Relaxed structures: P-1 HfZrO4(110) [baddeleyite (110)] on Fm-3m SrSe(100)

3 cells of HfZrO4(110) on 6 of SrSe(100), with [1-1-1] along [011]; the film is strained by +4.0% and −1.9% in the plane and −0.8% along its normal. The learned potential PET-MAD placed the film on the substrate, for up to three pairs of terminations. DFT then relaxed up to 6 Å on each side of the interface, with the rest of the substrate held and the rest of the film rigid, and the same atoms of each slab alone.

The interface (30 Hf, 120 O, 36 Se, 36 Sr and 30 Zr atoms), relaxed in r2SCAN+rVV10:
252
Lattice="8.8405 0 0 0 13.2608 0 0 0 48" pbc="T T F"
Se 0.001 0.004 6.694
Se 4.421 0.004 6.694
Se 0.001 4.425 6.694
Se 4.421 4.425 6.694
Se 0.001 8.845 6.694
Se 4.421 8.845 6.694
Sr 2.212 2.214 6.775
Sr 6.632 2.214 6.775
Sr 2.212 6.634 6.775
Sr 6.632 6.634 6.775
Sr 2.212 11.054 6.775
Sr 6.632 11.054 6.775
Sr 0.005 0.005 9.813
Sr 4.425 0.005 9.813
Se 2.211 2.214 9.838
Se 6.631 2.214 9.838
Sr 0.005 4.425 9.813
Sr 4.425 4.425 9.813
Se 2.211 6.634 9.838
Se 6.631 6.634 9.838
Sr 0.005 8.845 9.813
Sr 4.425 8.845 9.813
Se 2.211 11.054 9.838
Se 6.631 11.054 9.838
Se 0 0 12.949
Se 4.42 0 12.949
Sr 2.21 2.21 12.949
Sr 6.63 2.21 12.949
Se 0 4.42 12.949
Se 4.42 4.42 12.949
Sr 2.21 6.63 12.949
Sr 6.63 6.63 12.949
Se 0 8.841 12.949
Se 4.42 8.841 12.949
Sr 2.21 11.051 12.949
Sr 6.63 11.051 12.949
Sr 0 0 16.074
Sr 4.42 0 16.074
Se 2.21 2.21 16.074
Se 6.63 2.21 16.074
Sr 0 4.42 16.074
Sr 4.42 4.42 16.074
Se 2.21 6.63 16.074
Se 6.63 6.63 16.074
Sr 0 8.841 16.074
Sr 4.42 8.841 16.074
Se 2.21 11.051 16.074
Se 6.63 11.051 16.074
Se 4.382 0.022 19.107
Sr 2.163 11.026 19.148
Sr 6.683 2.18 19.168
Sr 2.162 2.259 19.211
Se 8.806 4.443 19.16
Sr 2.288 6.584 19.199
Sr 6.581 6.662 19.18
Se 0 8.819 19.16
Se 4.404 8.859 19.218
Se 4.484 4.352 19.291
Sr 6.629 11.043 19.295
Se 0.019 13.244 19.252
Sr 4.329 0.116 21.982
Sr 8.679 4.505 22.192
Se 2.321 6.441 22.226
Sr 0.188 8.748 22.201
Se 2.098 10.979 22.244
Se 6.79 1.998 22.286
Se 6.74 6.87 22.282
Se 2.143 2.352 22.426
Sr 4.301 8.861 22.512
Se 6.293 11.139 22.475
Sr 4.565 4.127 22.769
Sr 0.085 13.113 22.86
O 8.129 3.833 24.727
O 4.94 8.108 24.832
O 0.392 1.506 24.942
O 5.25 2.672 24.898
O 0.157 8.916 24.934
O 8.424 11.668 24.898
O 2.212 12.627 24.855
O 3.478 10.379 24.993
Zr 1.373 3.363 25.108
O 3.262 4.399 25.129
O 6.233 5.901 25.065
Zr 7.094 7.785 25.062
Hf 7.129 1.872 25.175
O 2.264 6.855 25.202
Hf 1.36 10.653 25.22
Zr 4.33 12.241 25.238
O 6.131 0.082 25.264
Hf 4.163 6.245 25.483
O 8.344 6.651 26.198
O 2.524 2.162 26.253
O 5.551 11.022 26.278
Hf 1.445 0.419 26.492
Hf 7.395 4.849 26.471
Hf 4.417 9.292 26.52
Zr 4.354 3.123 26.611
Zr 7.376 12.006 26.577
Zr 1.288 7.562 26.668
O 0.64 4.184 26.804
O 6.487 8.594 26.787
O 6.705 2.872 26.948
O 2.135 9.465 26.868
O 3.6 12.999 26.874
O 8.111 0.637 26.955
O 5.074 5.024 27.011
O 0.842 11.686 27.01
O 3.815 7.352 27.148
O 7.605 10.77 28.343
O 4.656 1.92 28.356
O 3.063 4.068 28.449
O 1.669 6.338 28.364
O 0.116 8.51 28.447
O 1.867 0.68 28.524
O 7.753 5.113 28.5
O 4.828 9.566 28.526
O 6.039 12.922 28.452
Zr 6.948 1.572 28.66
Zr 3.998 5.986 28.718
Zr 1.047 10.431 28.681
Hf 0.973 4.295 28.828
Hf 6.859 8.73 28.825
Hf 3.939 13.142 28.866
O 8.712 2.61 29.104
O 5.774 7.038 29.129
O 2.826 11.445 29.113
O 8.117 0.244 29.835
O 5.171 4.664 29.835
O 2.224 9.084 29.835
Hf 4.068 2.978 30.138
Hf 1.121 7.398 30.138
Hf 7.015 11.818 30.138
Zr 1.04 1.254 30.296
Zr 6.934 5.675 30.296
Zr 3.987 10.095 30.296
O 6.113 2.166 30.423
O 3.166 6.587 30.423
O 0.219 11.007 30.423
O 1.938 3.2 30.516
O 7.832 7.62 30.516
O 4.885 12.04 30.516
O 3.364 0.96 30.582
O 0.417 5.38 30.582
O 6.311 9.8 30.582
O 8.669 2.163 32.037
O 7.237 4.401 31.975
O 5.723 6.583 32.037
O 4.29 8.821 31.975
O 2.776 11.003 32.037
O 1.343 13.241 31.975
O 4.493 3.19 32.132
O 1.547 7.61 32.132
O 7.44 12.03 32.132
Zr 0.724 4.105 32.258
Zr 6.618 8.525 32.258
Zr 3.671 12.946 32.258
Hf 6.536 2.381 32.417
Hf 3.589 6.801 32.417
Hf 0.642 11.222 32.417
O 5.435 0.693 32.72
O 2.489 5.114 32.72
O 8.382 9.534 32.72
O 1.899 2.755 33.431
O 7.793 7.175 33.431
O 4.846 11.595 33.431
Hf 0.796 1.069 33.734
Hf 6.69 5.489 33.734
Hf 3.743 9.909 33.734
Zr 3.662 3.765 33.892
Zr 0.715 8.186 33.892
Zr 6.609 12.606 33.892
O 2.841 0.257 34.019
O 8.735 4.678 34.019
O 5.788 9.098 34.019
O 7.507 1.291 34.113
O 4.56 5.711 34.113
O 1.613 10.131 34.113
O 5.986 3.471 34.178
O 3.039 7.891 34.178
O 0.092 12.311 34.178
O 5.398 0.253 35.633
O 3.966 2.492 35.571
O 2.451 4.674 35.633
O 1.019 6.912 35.571
O 8.345 9.094 35.633
O 6.912 11.332 35.571
O 1.222 1.281 35.729
O 7.115 5.701 35.729
O 4.169 10.121 35.729
Zr 6.293 2.196 35.855
Zr 3.346 6.616 35.855
Zr 0.399 11.037 35.855
Hf 3.264 0.472 36.014
Hf 0.318 4.892 36.014
Hf 6.211 9.313 36.014
O 8.057 3.204 36.316
O 5.111 7.625 36.316
O 2.164 12.045 36.316
O 7.434 0.863 37.064
O 4.487 5.283 37.064
O 1.54 9.703 37.064
Hf 3.409 3.562 37.286
Hf 0.462 7.982 37.286
Hf 6.356 12.403 37.286
Zr 0.396 1.886 37.451
Zr 6.29 6.306 37.451
Zr 3.343 10.726 37.451
O 5.478 2.805 37.622
O 2.531 7.225 37.622
O 8.425 11.645 37.622
O 1.311 3.776 37.687
O 7.205 8.196 37.687
O 4.258 12.616 37.687
O 2.702 1.528 37.786
O 8.595 5.949 37.786
O 5.649 10.369 37.786
O 0.596 0.61 39.124
O 6.489 5.03 39.124
O 3.542 9.45 39.124
O 8.076 2.87 39.257
O 3.744 3.628 39.316
O 5.129 7.29 39.257
O 0.797 8.048 39.316
O 2.182 11.71 39.257
O 6.691 12.468 39.316
Zr 2.977 0.379 39.609
Zr 0.03 4.799 39.609
Zr 5.923 9.22 39.609
Hf 5.893 3.014 39.687
Hf 2.946 7.434 39.687
Hf 8.839 11.855 39.687
O 4.856 1.25 39.848
O 1.909 5.67 39.848
O 7.802 10.091 39.848
Hf 0.12 1.671 40.801
Hf 6.014 6.092 40.801
Hf 3.067 10.512 40.801
Zr 3.087 4.414 40.939
Zr 0.14 8.834 40.939
Zr 6.034 13.254 40.939
O 1.143 3.519 41.014
O 7.037 7.939 41.014
O 4.09 12.359 41.014
O 2.045 1.07 41.174
O 6.864 1.865 41.225
O 7.939 5.49 41.174
O 3.917 6.285 41.225
O 4.992 9.911 41.174
O 0.97 10.705 41.225
O 5.215 4.148 41.296
O 2.269 8.568 41.296
O 8.162 12.988 41.296

The strained slab of P-1 HfZrO4(110) [baddeleyite (110)] alone (30 Hf, 120 O and 30 Zr atoms), relaxed in r2SCAN+rVV10:
180
Lattice="8.8405 0 0 0 13.2608 0 0 0 30.24" pbc="T T F"
O 8.012 3.705 6.904
O 5.065 8.125 6.904
O 2.119 12.546 6.904
O 0.471 1.563 6.977
O 5.286 2.375 7.039
O 6.365 5.984 6.977
O 2.34 6.795 7.039
O 3.418 10.404 6.977
O 8.233 11.215 7.039
O 3.239 4.343 7.2
O 0.292 8.764 7.2
O 6.186 13.184 7.2
Zr 1.304 3.442 7.258
Zr 7.198 7.863 7.258
Zr 4.251 12.283 7.258
Hf 7.211 1.771 7.4
Hf 4.264 6.192 7.4
Hf 1.317 10.612 7.4
O 2.475 2.19 8.353
O 8.368 6.61 8.353
O 5.422 11.03 8.353
Hf 1.439 0.426 8.507
Hf 7.332 4.846 8.507
Hf 4.386 9.266 8.507
Zr 4.35 3.064 8.6
Zr 1.404 7.484 8.601
Zr 7.297 11.904 8.6
O 8.096 0.579 8.949
O 0.633 4.223 8.885
O 5.149 5 8.949
O 6.526 8.643 8.885
O 2.202 9.42 8.949
O 3.58 13.063 8.885
O 6.727 2.834 9.077
O 3.78 7.255 9.077
O 0.833 11.675 9.077
O 4.632 1.905 10.413
O 1.685 6.325 10.413
O 7.579 10.746 10.413
O 3.075 4.076 10.504
O 0.128 8.496 10.504
O 6.021 12.916 10.504
O 1.849 0.645 10.573
O 7.743 5.065 10.573
O 4.796 9.486 10.573
Zr 6.934 1.552 10.744
Zr 3.987 5.973 10.744
Zr 1.041 10.393 10.744
Hf 0.972 4.293 10.907
Hf 6.866 8.713 10.907
Hf 3.919 13.133 10.907
O 8.727 2.582 11.14
O 5.78 7.003 11.14
O 2.834 11.423 11.14
O 8.115 0.23 11.88
O 5.168 4.65 11.88
O 2.221 9.07 11.88
Hf 4.065 2.964 12.184
Hf 1.118 7.384 12.184
Hf 7.012 11.805 12.184
Zr 1.037 1.24 12.342
Zr 6.931 5.661 12.342
Zr 3.984 10.081 12.342
O 6.11 2.152 12.469
O 3.163 6.573 12.469
O 0.217 10.993 12.469
O 3.361 0.946 12.627
O 1.935 3.186 12.562
O 0.414 5.366 12.627
O 7.829 7.606 12.562
O 6.308 9.787 12.627
O 4.882 12.026 12.562
O 7.234 4.387 14.021
O 4.288 8.807 14.021
O 1.341 13.227 14.021
O 8.667 2.149 14.083
O 5.72 6.569 14.083
O 2.773 10.989 14.083
O 4.491 3.176 14.178
O 1.544 7.596 14.178
O 7.438 12.017 14.178
Zr 0.721 4.091 14.304
Zr 6.615 8.511 14.304
Zr 3.668 12.932 14.304
Hf 6.533 2.367 14.463
Hf 3.587 6.788 14.463
Hf 0.64 11.208 14.463
O 5.433 0.679 14.766
O 2.486 5.1 14.766
O 8.38 9.52 14.766
O 1.896 2.741 15.477
O 7.79 7.161 15.477
O 4.843 11.581 15.477
Hf 0.793 1.055 15.78
Hf 6.687 5.475 15.78
Hf 3.74 9.895 15.78
Zr 3.659 3.752 15.938
Zr 0.712 8.172 15.938
Zr 6.606 12.592 15.938
O 2.839 0.243 16.065
O 8.732 4.664 16.065
O 5.785 9.084 16.065
O 7.504 1.277 16.158
O 5.983 3.457 16.224
O 4.557 5.697 16.158
O 3.036 7.877 16.224
O 1.61 10.117 16.158
O 0.089 12.298 16.224
O 3.963 2.478 17.617
O 1.016 6.898 17.617
O 6.909 11.318 17.617
O 5.395 0.239 17.679
O 2.448 4.66 17.679
O 8.342 9.08 17.679
O 1.219 1.267 17.775
O 7.113 5.687 17.775
O 4.166 10.107 17.775
Zr 6.29 2.182 17.901
Zr 3.343 6.602 17.901
Zr 0.396 11.023 17.901
Hf 3.262 0.458 18.059
Hf 0.315 4.878 18.059
Hf 6.208 9.299 18.059
O 8.055 3.191 18.362
O 5.108 7.611 18.362
O 2.161 12.031 18.362
O 7.431 0.849 19.11
O 4.484 5.269 19.11
O 1.537 9.689 19.11
Hf 3.406 3.548 19.332
Hf 0.459 7.968 19.332
Hf 6.353 12.389 19.332
Zr 0.394 1.872 19.497
Zr 6.287 6.292 19.497
Zr 3.341 10.712 19.497
O 5.475 2.791 19.668
O 1.308 3.762 19.733
O 2.528 7.211 19.668
O 7.202 8.182 19.733
O 8.422 11.631 19.668
O 4.255 12.602 19.733
O 2.699 1.514 19.832
O 8.593 5.935 19.832
O 5.646 10.355 19.832
O 0.593 0.596 21.17
O 6.486 5.016 21.17
O 3.539 9.436 21.17
O 8.073 2.856 21.303
O 5.126 7.276 21.303
O 2.179 11.697 21.303
O 3.741 3.614 21.362
O 0.795 8.034 21.362
O 6.688 12.454 21.362
Zr 2.974 0.365 21.655
Hf 5.89 3 21.733
Zr 0.027 4.785 21.655
Hf 2.943 7.42 21.733
Zr 5.921 9.206 21.655
Hf 8.837 11.841 21.733
O 4.853 1.236 21.894
O 1.906 5.656 21.894
O 7.8 10.077 21.894
Hf 0.118 1.657 22.847
Hf 6.011 6.078 22.847
Hf 3.064 10.498 22.847
Zr 3.084 4.4 22.985
Zr 0.137 8.82 22.985
Zr 6.031 13.24 22.985
O 1.14 3.505 23.06
O 7.034 7.925 23.06
O 4.087 12.345 23.06
O 2.043 1.056 23.22
O 7.936 5.477 23.22
O 4.989 9.897 23.22
O 6.861 1.851 23.271
O 5.213 4.134 23.342
O 3.914 6.271 23.271
O 2.266 8.554 23.342
O 0.967 10.691 23.271
O 8.159 12.974 23.342
